Relaxed structures from a DFT study of these cases:
- Ti (P63/mmc)
- pseudomorphic Ti on monolayer MoS2

They can include metastable forms and reference structures, such as a clean host or a free molecule. Learned potentials proposed many of the starting structures, and made any amorphous part.

Whole layers (MoS2Ti, net moment 2 μB), relaxed in r2SCAN+rVV10:
4
Lattice="3.1724 0 0 1.5862 2.7474 0 0 0 25.1" pbc="T T F"
S 1.586 0.916 1.914
Mo 0 0 3.43
S 1.586 0.916 5.226
Ti 3.172 1.832 6.847

Whole layers (MoS2Ti, net moment 2.2 μB), relaxed in r2SCAN+rVV10:
4
Lattice="3.1724 0 0 1.5862 2.7474 0 0 0 25.1" pbc="T T F"
S 1.586 0.916 1.98
Mo 0 0 3.533
S 1.586 0.916 5.123
Ti 1.586 0.916 7.581

Whole layers (MoS2Ti, net moment 1.1 μB), relaxed in r2SCAN+rVV10:
4
Lattice="3.1724 0 0 1.5862 2.7474 0 0 0 25.1" pbc="T T F"
S 1.388 0.801 2.05
Mo 4.56 2.633 3.573
S 1.388 0.801 5.285
Ti 4.56 2.633 6.749

Whole layers (MoS2Ti, net moment 0.8 μB), relaxed in PBEsol:
4
Lattice="3.1408 0 0 1.5704 2.72 0 0 0 24.85" pbc="T T F"
S 1.57 0.907 1.955
Mo 0 0 3.484
S 1.57 0.907 5.191
Ti 0 0 6.632

Whole layers (MoS2Ti, net moment 0.8 μB), relaxed in rev-vdW-DF2:
4
Lattice="3.1701 0 0 1.585 2.7454 0 0 0 25.0817" pbc="T T F"
S 1.585 0.915 1.973
Mo 0 0 3.51
S 1.585 0.915 5.239
Ti 0 0 6.696

Whole layers (MoS2Ti2, net moment 1.1 μB), relaxed in r2SCAN+rVV10:
5
Lattice="3.1724 0 0 1.5862 2.7474 0 0 0 25.1" pbc="T T F"
S 1.586 0.916 1.939
Mo 0 0 3.467
S 1.586 0.916 5.182
Ti 0 0 6.777
Ti 1.586 0.916 8.92

Whole layers (MoS2Ti2, net moment 1.1 μB), relaxed in r2SCAN+rVV10:
5
Lattice="3.1724 0 0 1.5862 2.7474 0 0 0 25.1" pbc="T T F"
S 1.428 0.824 2.006
Mo 4.6 2.656 3.53
S 1.428 0.824 5.243
Ti 4.6 2.656 6.812
Ti 3.014 1.74 8.896

Whole layers (MoS2Ti2), relaxed in r2SCAN+rVV10:
5
Lattice="3.1724 0 0 1.5862 2.7474 0 0 0 25.1" pbc="T T F"
S 1.586 0.916 1.889
Mo 0 0 3.414
S 1.586 0.916 5.168
Ti 3.172 1.832 6.923
Ti 1.586 0.916 9.05

Whole layers (MoS2Ti2, net moment 0.1 μB), relaxed in r2SCAN+rVV10:
5
Lattice="3.1724 0 0 1.5862 2.7474 0 0 0 25.1" pbc="T T F"
S 1.586 0.916 1.964
Mo 0 0 3.518
S 1.586 0.916 5.11
Ti 1.586 0.916 7.658
Ti 3.172 1.832 9.728

Whole layers (MoS2Ti2, net moment 0.3 μB), relaxed in r2SCAN+rVV10:
5
Lattice="3.1724 0 0 1.5862 2.7474 0 0 0 25.1" pbc="T T F"
S 1.586 0.916 1.973
Mo 0 0 3.526
S 1.586 0.916 5.118
Ti 1.586 0.916 7.65
Ti 0 0 9.711

Whole layers (MoS2Ti2, net moment 0.6 μB), relaxed in r2SCAN+rVV10:
5
Lattice="3.1724 0 0 1.5862 2.7474 0 0 0 25.1" pbc="T T F"
S 1.111 0.642 2.285
Mo 4.284 2.473 3.804
S 1.111 0.641 5.564
Ti 2.696 1.557 7.237
Ti 4.281 2.472 9.288

Whole layers (MoS2Ti2, net moment 0.9 μB), relaxed in PBEsol:
5
Lattice="3.1408 0 0 1.5704 2.72 0 0 0 24.85" pbc="T T F"
S 1.57 0.907 1.935
Mo 0 0 3.465
S 1.57 0.907 5.162
Ti 0 0 6.726
Ti 3.141 1.813 8.774

Whole layers (MoS2Ti2, net moment 0.9 μB), relaxed in rev-vdW-DF2:
5
Lattice="3.1701 0 0 1.585 2.7454 0 0 0 25.0817" pbc="T T F"
S 1.585 0.915 1.954
Mo 0 0 3.493
S 1.585 0.915 5.21
Ti 0 0 6.793
Ti 3.17 1.83 8.844

Whole layers (MoS2Ti3, net moment 0.9 μB), relaxed in r2SCAN+rVV10:
6
Lattice="3.1724 0 0 1.5862 2.7474 0 0 0 25.1" pbc="T T F"
S 1.586 0.916 1.96
Mo 0 0 3.482
S 1.586 0.916 5.201
Ti 0 0 6.715
Ti 3.172 1.832 8.943
Ti 0 0 11.021

Whole layers (MoS2Ti3, net moment 1.1 μB), relaxed in r2SCAN+rVV10:
6
Lattice="3.1724 0 0 1.5862 2.7474 0 0 0 25.1" pbc="T T F"
S 1.586 0.916 1.937
Mo 0 0 3.458
S 1.586 0.916 5.18
Ti 0 0 6.689
Ti 3.172 1.832 8.969
Ti 1.586 0.916 11.089

Whole layers (MoS2Ti3, net moment 2.7 μB), relaxed in r2SCAN+rVV10:
6
Lattice="3.1724 0 0 1.5862 2.7474 0 0 0 25.1" pbc="T T F"
S 1.619 0.934 1.992
Mo 0.033 0.019 3.514
S 1.622 0.937 5.234
Ti 0.035 0.02 6.769
Ti 3.164 1.827 8.945
Ti 0.665 0.384 11.069

Whole layers (MoS2Ti3, net moment 1.2 μB), relaxed in r2SCAN+rVV10:
6
Lattice="3.1724 0 0 1.5862 2.7474 0 0 0 25.1" pbc="T T F"
S 1.586 0.916 1.913
Mo 0 0 3.437
S 1.586 0.916 5.161
Ti 0 0 6.683
Ti 1.586 0.916 9.037
Ti 3.172 1.832 11.155

Whole layers (MoS2Ti3, net moment 0.9 μB), relaxed in r2SCAN+rVV10:
6
Lattice="3.1724 0 0 1.5862 2.7474 0 0 0 25.1" pbc="T T F"
S 1.586 0.916 1.931
Mo 0 0 3.457
S 1.586 0.916 5.18
Ti 0 0 6.709
Ti 1.586 0.916 9.017
Ti 0 0 11.092

Whole layers (MoS2Ti3, net moment 1.3 μB), relaxed in r2SCAN+rVV10:
6
Lattice="3.1724 0 0 1.5862 2.7474 0 0 0 25.1" pbc="T T F"
S 1.586 0.916 1.934
Mo 0 0 3.452
S 1.586 0.916 5.203
Ti 3.172 1.832 6.821
Ti 0 0 9.007
Ti 1.586 0.916 11.148

Whole layers (MoS2Ti3, net moment 1.2 μB), relaxed in r2SCAN+rVV10:
6
Lattice="3.1724 0 0 1.5862 2.7474 0 0 0 25.1" pbc="T T F"
S 1.586 0.916 1.95
Mo 0 0 3.467
S 1.586 0.916 5.221
Ti 3.172 1.832 6.836
Ti 0 0 8.994
Ti 3.172 1.832 11.097

Whole layers (MoS2Ti3, net moment 2.5 μB), relaxed in r2SCAN+rVV10:
6
Lattice="3.1724 0 0 1.5862 2.7474 0 0 0 25.1" pbc="T T F"
S 1.562 0.902 1.976
Mo 4.734 2.733 3.493
S 1.551 0.895 5.249
Ti 3.136 1.81 6.888
Ti 0.001 0.001 9.005
Ti 2.499 1.443 11.155

Whole layers (MoS2Ti3, net moment 1.7 μB), relaxed in r2SCAN+rVV10:
6
Lattice="3.1724 0 0 1.5862 2.7474 0 0 0 25.1" pbc="T T F"
S 1.586 0.916 1.92
Mo 0 0 3.441
S 1.586 0.916 5.217
Ti 3.172 1.832 6.876
Ti 1.586 0.916 9.069
Ti 3.172 1.832 11.15

Whole layers (MoS2Ti3, net moment 0.9 μB), relaxed in r2SCAN+rVV10:
6
Lattice="3.1724 0 0 1.5862 2.7474 0 0 0 25.1" pbc="T T F"
S 1.586 0.916 1.906
Mo 0 0 3.428
S 1.586 0.916 5.196
Ti 3.172 1.832 6.847
Ti 1.586 0.916 9.08
Ti 0 0 11.217

Whole layers (MoS2Ti3, net moment 3.7 μB), relaxed in r2SCAN+rVV10:
6
Lattice="3.1724 0 0 1.5862 2.7474 0 0 0 25.1" pbc="T T F"
S 1.586 0.916 2.008
Mo 0 0 3.56
S 1.586 0.916 5.152
Ti 1.586 0.916 7.661
Ti 0 0 9.732
Ti 1.586 0.916 11.755

Whole layers (MoS2Ti3, net moment 2.5 μB), relaxed in r2SCAN+rVV10:
6
Lattice="3.1724 0 0 1.5862 2.7474 0 0 0 25.1" pbc="T T F"
S 1.586 0.916 1.943
Mo 0 0 3.495
S 1.586 0.916 5.089
Ti 1.586 0.916 7.595
Ti 0 0 9.795
Ti 3.172 1.832 11.953

Whole layers (MoS2Ti3, net moment 2.4 μB), relaxed in r2SCAN+rVV10:
6
Lattice="3.1724 0 0 1.5862 2.7474 0 0 0 25.1" pbc="T T F"
S 0.845 0.488 2.319
Mo 4.016 2.319 3.841
S 0.829 0.479 5.612
Ti 2.418 1.396 7.281
Ti 0.759 0.438 9.448
Ti 3.03 1.75 11.568

Whole layers (MoS2Ti3, net moment 2.6 μB), relaxed in r2SCAN+rVV10:
6
Lattice="3.1724 0 0 1.5862 2.7474 0 0 0 25.1" pbc="T T F"
S 1.586 0.916 1.932
Mo 0 0 3.485
S 1.586 0.916 5.08
Ti 1.586 0.916 7.602
Ti 3.172 1.832 9.812
Ti 0 0 11.976

Whole layers (MoS2Ti3, net moment 4 μB), relaxed in r2SCAN+rVV10:
6
Lattice="3.1724 0 0 1.5862 2.7474 0 0 0 25.1" pbc="T T F"
S 1.586 0.916 2.013
Mo 0 0 3.566
S 1.586 0.916 5.155
Ti 1.586 0.916 7.668
Ti 3.172 1.832 9.73
Ti 1.586 0.916 11.754

Whole layers (MoS2Ti3, net moment 2.8 μB), relaxed in r2SCAN+rVV10:
6
Lattice="3.1724 0 0 1.5862 2.7474 0 0 0 25.1" pbc="T T F"
S 2.339 1.35 2.391
Mo 0.753 0.435 3.917
S 2.341 1.352 5.636
Ti 0.756 0.436 7.188
Ti 2.406 1.389 9.427
Ti 0.13 0.075 11.528

Whole layers (MoS2Ti3), relaxed in PBEsol:
6
Lattice="3.1408 0 0 1.5704 2.72 0 0 0 24.85" pbc="T T F"
S 1.57 0.907 1.937
Mo 0 0 3.465
S 1.57 0.907 5.171
Ti 0 0 6.667
Ti 3.141 1.813 8.879
Ti 0 0 10.887

Whole layers (MoS2Ti3), relaxed in rev-vdW-DF2:
6
Lattice="3.1701 0 0 1.585 2.7454 0 0 0 25.0817" pbc="T T F"
S 1.585 0.915 1.962
Mo 0 0 3.498
S 1.585 0.915 5.225
Ti 0 0 6.74
Ti 3.17 1.83 8.946
Ti 0 0 10.963
